Relaxed structures: P63/mcm Zr5Si3(0001) on P-3m1 Pr2O3(0001)

1 cell of Zr5Si3(0001) on 4 of Pr2O3(0001), with [2-1-10] along [11-20]; the film is strained by −2.8% and −2.8% in the plane and +1.5% along its normal. The learned potential PET-MAD placed the film on the substrate, for up to three pairs of terminations. DFT then relaxed up to 6 Å on each side of the interface, with the rest of the substrate held and the rest of the film rigid, and the same atoms of each slab alone.

The interface (36 O, 24 Pr, 15 Si and 25 Zr atoms), relaxed in r2SCAN+rVV10:
100
Lattice="7.7636 0 0 -3.8818 6.7234 0 0 0 44.8" pbc="T T F"
O -0.001 2.239 6.53
O 3.881 2.239 6.53
O -1.942 5.6 6.53
O 1.94 5.6 6.53
Pr 1.939 1.116 7.187
Pr 5.821 1.116 7.187
Pr -0.002 4.478 7.187
Pr 3.88 4.478 7.187
O 0.003 0.006 8.74
O 3.885 0.006 8.74
O -1.938 3.368 8.74
O 1.944 3.368 8.74
Pr -0.002 2.24 10.254
Pr 3.88 2.24 10.254
Pr -1.943 5.601 10.254
Pr 1.939 5.601 10.254
O 1.943 1.121 10.938
O 5.825 1.121 10.938
O 0.002 4.483 10.938
O 3.884 4.483 10.938
O 0 2.241 12.729
O 3.882 2.241 12.729
O -1.941 5.603 12.729
O 1.941 5.603 12.729
Pr 1.941 1.121 13.378
Pr 5.823 1.121 13.378
Pr 0 4.482 13.378
Pr 3.882 4.482 13.378
O 0 0 14.865
O 3.882 0 14.865
O -1.941 3.362 14.865
O 1.941 3.362 14.865
Pr 0 2.241 16.352
Pr 3.882 2.241 16.352
Pr -1.941 5.603 16.352
Pr 1.941 5.603 16.352
O 1.941 1.121 17.001
O 5.823 1.121 17.001
O 0 4.482 17.001
O 3.882 4.482 17.001
O 0 2.241 18.677
O 3.861 2.269 18.857
O -1.954 5.57 18.858
O 1.976 5.607 18.858
Pr 1.89 1.118 19.397
Pr 5.846 1.166 19.397
Pr 0.028 4.439 19.397
Pr 3.882 4.482 19.657
O 7.496 0.299 20.91
O 1.817 2.979 20.911
O -1.547 3.445 20.912
O 3.882 0.001 21.43
O 3.882 4.482 22.22
Pr 0.001 2.242 22.313
Pr 3.419 2.202 22.662
Pr -1.674 5.223 22.662
Pr 2.139 6.026 22.66
O 1.445 0.591 23.32
O 5.613 1.809 23.32
O 0.706 4.32 23.318
Zr 1.035 0.621 25.339
Zr 5.84 2.154 25.337
Zr 0.89 3.951 25.335
Si 3.025 2.299 25.695
Si -1.559 4.83 25.693
Si 2.419 6.317 25.698
Zr 3.88 0 26.754
Zr 3.885 4.483 26.776
Si 4.706 2.238 28.243
Si 1.53 4.896 28.247
Si -2.348 6.318 28.246
Zr 6.797 0.568 28.337
Zr 1.936 2.243 28.337
Zr -0.963 3.915 28.337
Zr 3.882 0.004 29.677
Zr 3.886 4.483 29.685
Zr 0.976 0.558 31.116
Si 3.044 2.245 31.116
Zr 5.82 2.246 31.115
Zr 0.977 3.932 31.117
Si -1.518 4.88 31.118
Si 2.363 6.335 31.115
Zr 3.884 0.005 32.526
Zr 3.883 4.486 32.526
Zr 6.788 0.551 33.94
Zr 1.956 2.245 33.942
Si 4.726 2.245 33.928
Zr -0.976 3.938 33.941
Si 1.522 4.879 33.932
Si -2.359 6.335 33.928
Zr 3.882 0.007 35.354
Zr 3.886 4.487 35.354
Zr 0.966 0.582 36.59
Zr 5.838 2.25 36.591
Zr 0.967 3.917 36.59
Si 3.097 2.249 36.82
Si -1.545 4.928 36.812
Si 2.336 6.294 36.807
Zr 3.882 0.005 38.152
Zr 3.883 4.499 38.153

The strained slab of P63/mcm Zr5Si3(0001) alone (15 Si and 25 Zr atoms), relaxed in r2SCAN+rVV10:
40
Lattice="7.7636 0 0 -3.8818 6.7234 0 0 0 25.6" pbc="T T F"
Si 2.995 2.242 6.434
Si -1.486 4.828 6.425
Si 2.395 6.377 6.446
Zr 1.005 0.515 6.539
Zr 5.774 2.241 6.535
Zr 1.006 3.971 6.53
Zr 3.894 4.48 7.652
Zr 0.001 6.722 7.651
Zr 6.794 0.55 9.243
Zr 1.96 2.242 9.244
Si 4.722 2.239 9.19
Zr -0.968 3.933 9.242
Si 1.534 4.884 9.182
Si -2.352 6.325 9.193
Zr 3.888 4.481 10.621
Zr 0.008 6.722 10.62
Zr 0.982 0.553 12.043
Si 3.05 2.24 12.044
Zr 5.825 2.241 12.042
Zr 0.982 3.927 12.044
Si -1.513 4.874 12.045
Si 2.369 6.33 12.043
Zr 3.89 0 13.453
Zr 3.889 4.481 13.453
Zr 6.793 0.546 14.867
Zr 1.962 2.24 14.869
Si 4.732 2.24 14.855
Zr -0.971 3.932 14.868
Si 1.528 4.874 14.859
Si -2.354 6.33 14.855
Zr 3.887 0.002 16.281
Zr 3.892 4.482 16.281
Zr 0.972 0.577 17.517
Zr 5.843 2.245 17.518
Zr 0.973 3.912 17.517
Si 3.103 2.244 17.747
Si -1.539 4.923 17.739
Si 2.342 6.289 17.734
Zr 3.888 0 19.079
Zr 3.889 4.494 19.08

The interface (36 O, 24 Pr, 15 Si and 25 Zr atoms), relaxed in r2SCAN+rVV10:
100
Lattice="7.7636 0 0 -3.8818 6.7234 0 0 0 44.8" pbc="T T F"
O -0.001 2.239 6.708
O 3.881 2.239 6.708
O -1.942 5.6 6.708
O 1.94 5.6 6.708
Pr 1.939 1.116 7.365
Pr 5.821 1.116 7.365
Pr -0.002 4.478 7.365
Pr 3.88 4.478 7.365
O 0.003 0.006 8.918
O 3.885 0.006 8.918
O -1.938 3.368 8.918
O 1.944 3.368 8.918
Pr -0.002 2.24 10.432
Pr 3.88 2.24 10.432
Pr -1.943 5.601 10.432
Pr 1.939 5.601 10.432
O 1.943 1.121 11.115
O 5.825 1.121 11.115
O 0.002 4.483 11.115
O 3.884 4.483 11.115
O 0 2.241 12.907
O 3.882 2.241 12.907
O -1.941 5.603 12.907
O 1.941 5.603 12.907
Pr 1.941 1.121 13.556
Pr 5.823 1.121 13.556
Pr 0 4.482 13.556
Pr 3.882 4.482 13.556
O 0 0 15.043
O 3.882 0 15.043
O -1.941 3.362 15.043
O 1.941 3.362 15.043
Pr 0 2.241 16.53
Pr 3.882 2.241 16.53
Pr -1.941 5.603 16.53
Pr 1.941 5.603 16.53
O 1.941 1.121 17.179
O 5.823 1.121 17.179
O 0 4.482 17.179
O 3.882 4.482 17.179
O -0.019 2.255 18.853
O 1.948 5.598 18.947
O -1.949 5.575 18.989
O 3.897 2.259 19.12
Pr 1.877 1.124 19.539
Pr 5.881 1.107 19.582
Pr 0.017 4.466 19.627
Pr 3.848 4.562 19.743
O 0.04 0.239 20.937
O 1.729 3.142 21.032
O -1.758 3.3 21.146
O 0.124 6.426 21.441
Pr 0.099 2.125 22.397
Pr 3.872 2.259 22.383
O 3.659 4.58 22.403
Pr -1.919 5.375 22.725
O 2.067 1.023 23.247
Pr 1.75 5.606 23.17
O 5.798 1.36 23.425
O -0.199 4.104 23.705
Zr 6.098 2.617 25.088
Zr 2.119 0.984 25.267
Si -2.504 5.228 26.087
Zr 3.129 3.565 26.723
Si 4.467 1.159 26.772
Si 0.592 2.544 26.804
Zr 0.243 5.22 26.798
Zr 6.988 0.129 26.853
Zr -1.787 3.133 28.033
Zr 2.104 0.619 28.112
Si 3.635 2.6 29.428
Si -0.26 1.177 29.456
Zr 5.013 0.224 29.562
Zr 1.146 3.553 29.559
Si -0.908 5.23 29.572
Zr 4.024 5.246 29.611
Zr 2.104 0.765 30.932
Zr 5.984 3.007 30.931
Zr 6.959 0.21 32.342
Si 4.464 1.158 32.343
Si 0.582 2.614 32.34
Zr 3.077 3.56 32.34
Si -2.619 5.247 32.341
Zr 0.157 5.248 32.34
Zr 2.105 0.765 33.761
Zr 5.984 3.011 33.756
Zr 5.002 0.22 35.133
Zr 1.121 3.546 35.132
Zr 4.062 5.247 35.139
Si -0.264 1.152 35.164
Si 3.62 2.621 35.164
Si -0.93 5.246 35.164
Zr 2.108 0.761 36.642
Zr 5.984 3.012 36.647
Si 4.487 1.137 37.825
Si 0.613 2.637 37.819
Si -2.65 5.253 37.828
Zr 6.96 0.213 37.871
Zr 3.078 3.565 37.878
Zr 0.165 5.25 37.866

The strained slab of P63/mcm Zr5Si3(0001) alone (15 Si and 25 Zr atoms), relaxed in r2SCAN+rVV10:
40
Lattice="7.7636 0 0 -3.8818 6.7234 0 0 0 25.6" pbc="T T F"
Zr 2.182 0.767 6.471
Zr -1.694 2.997 6.471
Si 4.527 1.189 7.768
Si 0.644 2.576 7.771
Si -2.497 5.245 7.759
Zr 7.036 0.199 8.091
Zr 3.156 3.563 8.09
Zr 0.244 5.245 8.093
Zr 2.185 0.762 9.292
Zr -1.696 3.006 9.292
Si -0.179 1.15 10.741
Si 3.703 2.619 10.741
Si -0.848 5.246 10.743
Zr 5.089 0.217 10.764
Zr 1.209 3.554 10.762
Zr 4.141 5.246 10.764
Zr 2.186 0.764 12.143
Zr -1.697 3.006 12.143
Zr 7.042 0.209 13.553
Si 4.547 1.157 13.554
Si 0.665 2.613 13.551
Zr 3.159 3.559 13.552
Si -2.536 5.246 13.552
Zr 0.24 5.247 13.551
Zr 2.188 0.764 14.972
Zr -1.697 3.01 14.967
Zr 5.085 0.219 16.344
Zr 1.204 3.545 16.343
Zr 4.145 5.246 16.35
Si -0.181 1.151 16.375
Si 3.703 2.62 16.375
Si -0.847 5.245 16.375
Zr 2.191 0.76 17.854
Zr -1.697 3.011 17.858
Si 4.57 1.136 19.036
Si 0.695 2.636 19.03
Si -2.567 5.252 19.039
Zr 7.043 0.211 19.082
Zr 3.161 3.563 19.09
Zr 0.247 5.249 19.077

The interface (36 O, 24 Pr, 15 Si and 25 Zr atoms), relaxed in r2SCAN+rVV10:
100
Lattice="7.7636 0 0 -3.8818 6.7234 0 0 0 46.08" pbc="T T F"
O -0.001 2.239 7.112
O 3.881 2.239 7.112
O -1.942 5.6 7.112
O 1.94 5.6 7.112
Pr 1.939 1.116 7.769
Pr 5.821 1.116 7.769
Pr -0.002 4.478 7.769
Pr 3.88 4.478 7.769
O 0.003 0.006 9.322
O 3.885 0.006 9.322
O -1.938 3.368 9.322
O 1.944 3.368 9.322
Pr -0.002 2.24 10.836
Pr 3.88 2.24 10.836
Pr -1.943 5.601 10.836
Pr 1.939 5.601 10.836
O 1.943 1.121 11.519
O 5.825 1.121 11.519
O 0.002 4.483 11.519
O 3.884 4.483 11.519
O 0 2.241 13.31
O 3.882 2.241 13.31
O -1.941 5.603 13.31
O 1.941 5.603 13.31
Pr 1.941 1.121 13.96
Pr 5.823 1.121 13.96
Pr 0 4.482 13.96
Pr 3.882 4.482 13.96
O 0 0 15.447
O 3.882 0 15.447
O -1.941 3.362 15.447
O 1.941 3.362 15.447
Pr 0 2.241 16.934
Pr 3.882 2.241 16.934
Pr -1.941 5.603 16.934
Pr 1.941 5.603 16.934
O 1.941 1.121 17.583
O 5.823 1.121 17.583
O 0 4.482 17.583
O 3.882 4.482 17.583
O -1.941 5.602 19.253
O -0.038 2.241 19.432
O 3.9 2.207 19.434
O 1.961 5.636 19.433
Pr 1.912 1.07 20.008
Pr -0.029 4.531 20.008
Pr 3.939 4.483 20.007
Pr 5.824 1.121 20.112
O -1.821 3.677 21.531
O -3.668 6.462 21.53
O -0.335 6.666 21.532
O 1.938 3.362 21.66
O 5.821 1.119 22.767
Pr 3.73 1.967 23.023
Pr -0.164 2.506 23.026
Pr 2.249 5.608 23.022
Pr -1.943 5.601 23.07
O 1.537 1.211 23.995
O 4.002 4.086 23.992
O 0.28 4.782 23.996
Zr 1.94 3.359 25.039
Zr 1.052 0.575 26.109
Zr 4.796 3.984 26.109
Zr -0.029 5.519 26.112
Si 3.532 1.501 26.324
Si -0.466 2.91 26.326
Si 2.755 5.667 26.324
Zr 5.821 1.117 27.527
Zr 1.94 3.36 27.667
Si 0.407 1.507 29.015
Si 4.309 2.954 29.019
Si 1.102 5.613 29.017
Zr 2.904 0.551 29.061
Zr -0.973 3.926 29.061
Zr 3.888 5.597 29.06
Zr 5.824 1.117 30.438
Zr 1.939 3.359 30.435
Zr 0.967 0.563 31.866
Si 3.461 1.51 31.865
Si -0.422 2.965 31.864
Zr 4.848 3.914 31.864
Zr 0.007 5.599 31.864
Si 2.78 5.599 31.867
Zr 5.821 1.117 33.274
Zr 1.94 3.357 33.274
Zr 2.917 0.565 34.668
Si 0.413 1.503 34.675
Si 4.308 2.963 34.678
Zr -0.964 3.899 34.671
Si 1.098 5.604 34.678
Zr 3.865 5.601 34.668
Zr 1.941 3.359 36.053
Zr 5.824 1.119 36.18
Zr 0.966 0.556 37.384
Zr 4.857 3.921 37.372
Zr -0.005 5.605 37.378
Si 3.438 1.566 37.469
Si -0.364 2.966 37.469
Si 2.752 5.55 37.471
Zr 1.935 3.36 38.842

The strained slab of P63/mcm Zr5Si3(0001) alone (15 Si and 25 Zr atoms), relaxed in r2SCAN+rVV10:
40
Lattice="7.7636 0 0 -3.8818 6.7234 0 0 0 28" pbc="T T F"
Zr 1.94 3.35 6.986
Si 3.432 1.528 8.289
Si -0.386 2.971 8.288
Si 2.774 5.556 8.285
Zr 0.956 0.553 8.535
Zr 4.857 3.902 8.53
Zr 0.002 5.602 8.535
Zr 5.823 1.108 9.584
Zr 1.94 3.354 9.782
Zr 2.915 0.568 11.187
Si 0.4 1.492 11.168
Si 4.32 2.947 11.167
Zr -0.958 3.896 11.184
Si 1.098 5.615 11.17
Zr 3.861 5.588 11.185
Zr 5.822 1.11 12.584
Zr 1.94 3.351 12.585
Zr 0.966 0.556 14.003
Si 3.461 1.503 14.002
Si -0.422 2.958 14.001
Zr 4.848 3.907 14.001
Zr 0.007 5.592 14.002
Si 2.78 5.593 14.004
Zr 5.821 1.11 15.411
Zr 1.94 3.35 15.411
Zr 2.917 0.558 16.805
Si 0.413 1.496 16.812
Si 4.307 2.956 16.815
Zr -0.964 3.892 16.808
Si 1.098 5.597 16.815
Zr 3.865 5.593 16.805
Zr 1.941 3.352 18.19
Zr 5.823 1.112 18.317
Zr 0.966 0.549 19.521
Zr 4.857 3.914 19.51
Zr -0.005 5.598 19.515
Si 3.438 1.559 19.606
Si -0.364 2.959 19.606
Si 2.752 5.543 19.608
Zr 1.935 3.353 20.979
